Relaxed structures from a DFT study of Au on Al's site at the 1/2⟨110⟩ edge dislocation in Al (Fm-3m)

They can include metastable forms and reference structures, such as a clean host or a free molecule. Learned potentials proposed many of the starting structures, and made any amorphous part.

The defect in the perfect supercell (Al287Au), relaxed in PBEsol with the first 48 atoms held:
288
Lattice="22.7141 0 0 11.357 20.8642 0 0 0 9.8355" pbc="T T T"
Al 5.679 6.955 0
Al 8.518 6.955 0
Al 11.357 6.955 0
Al 14.196 6.955 0
Al 9.937 2.318 0.82
Al 18.455 9.273 0.82
Al 21.294 9.273 0.82
Al 24.134 9.273 0.82
Al 21.294 16.228 0.82
Al 8.518 4.637 1.639
Al 11.357 4.637 1.639
Al 19.875 11.591 1.639
Al 22.714 11.591 1.639
Al 9.937 0 2.459
Al 7.098 6.955 2.459
Al 9.937 6.955 2.459
Al 12.777 6.955 2.459
Al 21.294 13.91 2.459
Al 17.036 9.273 3.279
Al 19.875 9.273 3.279
Al 22.714 9.273 3.279
Al 25.553 9.273 3.279
Al 9.937 4.637 4.098
Al 21.294 11.591 4.098
Al 5.679 6.955 4.918
Al 8.518 6.955 4.918
Al 11.357 6.955 4.918
Al 14.196 6.955 4.918
Al 9.937 2.318 5.737
Al 18.455 9.273 5.737
Al 21.294 9.273 5.737
Al 24.134 9.273 5.737
Al 21.294 16.228 5.737
Al 8.518 4.637 6.557
Al 11.357 4.637 6.557
Al 19.875 11.591 6.557
Al 22.714 11.591 6.557
Al 9.937 0 7.377
Al 7.098 6.955 7.377
Al 9.937 6.955 7.377
Al 12.777 6.955 7.377
Al 21.294 13.91 7.377
Al 17.036 9.273 8.196
Al 19.875 9.273 8.196
Al 22.714 9.273 8.196
Al 25.553 9.273 8.196
Al 9.937 4.637 9.016
Al 21.294 11.591 9.016
Al 0.001 0.003 0.001
Al 5.68 0.001 0
Al 11.358 0.001 0.002
Al 14.196 0.002 0.006
Al 17.043 -0.002 0.002
Al 19.877 0.006 0.001
Al 17.037 6.954 0.002
Al 19.878 6.955 0.001
Al 22.715 6.957 0.001
Al 25.554 6.954 0
Al 8.519 13.917 0
Al 11.352 13.915 0.002
Al 22.713 13.91 0
Al 28.394 13.911 -0.001
Al 14.19 20.86 0
Al 1.423 2.325 0.821
Al 4.261 2.318 0.82
Al 7.099 2.319 0.82
Al 12.775 2.32 0.821
Al 15.615 2.318 0.823
Al 18.454 2.325 0.823
Al 21.297 2.314 0.816
Al 7.097 9.271 0.82
Al 9.936 9.272 0.82
Al 12.774 9.272 0.821
Al 15.615 9.274 0.82
Al 26.972 9.274 0.82
Al 9.937 16.226 0.823
Al 12.781 16.224 0.82
Al 15.613 16.231 0.816
Al 18.454 16.228 0.816
Al 24.134 16.229 0.822
Al 26.973 16.232 0.82
Al 29.806 16.224 0.825
Al 2.839 4.637 1.64
Al 5.678 4.635 1.639
Al 14.197 4.637 1.639
Al 17.037 4.637 1.642
Al 19.879 4.638 1.64
Al 22.714 4.64 1.64
Al 8.516 11.589 1.64
Al 11.355 11.59 1.639
Al 14.194 11.593 1.638
Al 17.033 11.592 1.637
Al 25.554 11.593 1.638
Al 28.394 11.593 1.639
Al 11.358 18.547 1.638
Al 14.188 18.544 1.634
Al 17.034 18.547 1.639
Al 19.873 18.545 1.637
Al 22.715 18.546 1.641
Al 25.553 18.547 1.645
Al 28.398 18.547 1.639
Al 31.234 18.547 1.643
Al 7.1 0.002 2.46
Al 12.775 0.003 2.463
Al 15.618 -0.001 2.463
Al 18.461 0 2.456
Al 21.296 0.005 2.47
Al 4.259 6.955 2.459
Al 15.616 6.955 2.46
Al 18.458 6.954 2.46
Al 21.296 6.957 2.461
Al 24.133 6.955 2.461
Al 9.935 13.905 2.463
Al 12.771 13.91 2.457
Al 15.611 13.91 2.454
Al 18.453 13.91 2.456
Al 24.134 13.912 2.459
Al 26.975 13.912 2.458
Al 29.815 13.911 2.461
Al 12.77 20.861 2.452
Al 15.612 20.862 2.456
Al 2.838 2.317 3.279
Al 5.678 2.317 3.279
Al 8.518 2.318 3.28
Al 11.357 2.318 3.28
Al 14.196 2.316 3.283
Al 17.038 2.317 3.283
Al 19.877 2.319 3.277
Al 22.716 2.318 3.274
Al 5.679 9.274 3.277
Al 8.516 9.272 3.277
Al 11.354 9.272 3.278
Al 14.194 9.274 3.277
Al 11.354 16.232 3.271
Al 14.196 16.23 3.274
Al 17.035 16.229 3.275
Al 19.875 16.226 3.277
Al 22.712 16.227 3.278
Al 25.551 16.228 3.28
Al 28.393 16.229 3.282
Al 31.232 16.232 3.275
Al 4.258 4.636 4.1
Al 7.097 4.635 4.098
Al 12.778 4.636 4.098
Al 15.618 4.635 4.1
Al 18.458 4.638 4.1
Al 21.297 4.638 4.097
Al 24.133 4.638 4.098
Al 7.098 11.59 4.098
Al 9.935 11.59 4.099
Al 12.774 11.59 4.096
Al 15.613 11.592 4.096
Al 18.454 11.592 4.098
Al 24.135 11.594 4.098
Al 26.974 11.593 4.097
Al 12.783 18.547 4.095
Al 15.62 18.545 4.095
Al 18.457 18.545 4.096
Al 21.294 18.546 4.098
Al 24.131 18.547 4.1
Al 26.969 18.547 4.102
Al 29.806 18.546 4.101
Al 32.651 18.546 4.098
Al 2.839 0 4.914
Al 5.68 0 4.917
Al 8.519 0.002 4.918
Al 11.356 0.002 4.919
Al 14.197 -0.001 4.921
Al 17.036 -0.002 4.922
Al 17.038 6.954 4.919
Al 19.877 6.956 4.918
Al 22.715 6.956 4.919
Al 25.553 6.954 4.92
Al 8.515 13.91 4.922
Al 11.355 13.909 4.919
Al 14.194 13.911 4.913
Al 17.035 13.912 4.913
Al 19.875 13.91 4.917
Al 22.714 13.91 4.917
Al 25.553 13.911 4.917
Al 28.393 13.911 4.918
Al 11.357 20.86 4.921
Al 31.234 20.86 4.926
Al 1.416 2.317 5.735
Al 4.257 2.316 5.738
Al 7.098 2.316 5.738
Al 12.778 2.318 5.74
Al 15.62 2.318 5.742
Al 18.46 2.318 5.739
Al 21.296 2.323 5.733
Al 7.099 9.274 5.736
Al 9.936 9.271 5.735
Al 12.774 9.274 5.736
Al 15.615 9.273 5.737
Al 26.973 9.273 5.737
Al 9.935 16.224 5.727
Al 12.771 16.228 5.74
Al 15.613 16.229 5.734
Al 18.456 16.225 5.733
Al 24.131 16.226 5.736
Al 26.976 16.231 5.74
Al 29.819 16.231 5.744
Al 2.838 4.636 6.557
Al 5.678 4.635 6.559
Al 14.198 4.636 6.559
Al 17.038 4.635 6.559
Al 19.877 4.638 6.557
Al 22.716 4.639 6.556
Al 8.518 11.588 6.556
Al 11.353 11.59 6.556
Al 14.195 11.591 6.554
Al 17.035 11.591 6.557
Al 25.553 11.593 6.558
Al 28.392 11.591 6.557
Al 11.355 18.545 6.553
Al 14.19 18.545 6.557
Al 17.035 18.545 6.551
Al 19.873 18.547 6.556
Al 22.715 18.547 6.559
Al 25.554 18.546 6.557
Al 28.4 18.548 6.563
Al 31.23 18.545 6.558
Al 1.426 0.004 7.372
Al 7.098 -0.001 7.375
Al 12.777 0 7.38
Al 18.451 0.004 7.377
Al 21.295 0.002 7.373
Al 4.259 6.954 7.377
Al 15.617 6.954 7.376
Al 18.457 6.956 7.375
Al 21.296 6.956 7.376
Al 24.135 6.957 7.376
Al 9.935 13.914 7.38
Al 12.778 13.902 7.374
Al 15.616 13.91 7.373
Al 18.456 13.908 7.375
Al 24.132 13.909 7.377
Al 26.97 13.91 7.376
Al 29.808 13.903 7.375
Al 15.616 20.861 7.376
Al 26.976 20.861 7.38
Al 2.838 2.317 8.197
Al 5.678 2.315 8.198
Al 8.518 2.318 8.196
Al 11.357 2.319 8.198
Al 14.198 2.318 8.201
Al 17.037 2.318 8.198
Al 19.88 2.313 8.195
Al 22.713 2.312 8.196
Al 5.678 9.274 8.197
Al 8.517 9.271 8.196
Al 11.354 9.273 8.196
Al 14.195 9.274 8.195
Al 11.354 16.222 8.195
Al 14.189 16.23 8.195
Al 17.035 16.226 8.19
Al 19.873 16.227 8.194
Al 22.714 16.229 8.199
Al 25.552 16.227 8.196
Al 28.399 16.232 8.196
Al 31.231 16.226 8.195
Al 4.26 4.636 9.017
Al 7.098 4.637 9.016
Al 12.777 4.638 9.017
Al 15.616 4.638 9.018
Al 18.459 4.637 9.014
Al 21.297 4.634 9.015
Al 24.133 4.638 9.013
Al 7.099 11.59 9.019
Al 9.935 11.595 9.016
Al 12.773 11.591 9.018
Al 15.616 11.591 9.014
Al 18.455 11.59 9.015
Al 24.133 11.591 9.016
Al 26.972 11.592 9.015
Al 12.779 18.546 9.018
Al 15.621 18.546 9.013
Al 18.455 18.546 9.012
Al 21.294 18.546 9.016
Al 24.133 18.546 9.019
Al 26.967 18.546 9.019
Al 29.81 18.546 9.014
Au 32.652 18.546 9.016
Al 8.517 -0.001 9.833
Al 14.194 13.91 9.833
Al 17.033 13.91 9.831
Al 19.874 13.909 9.834
Al 25.554 13.913 9.834
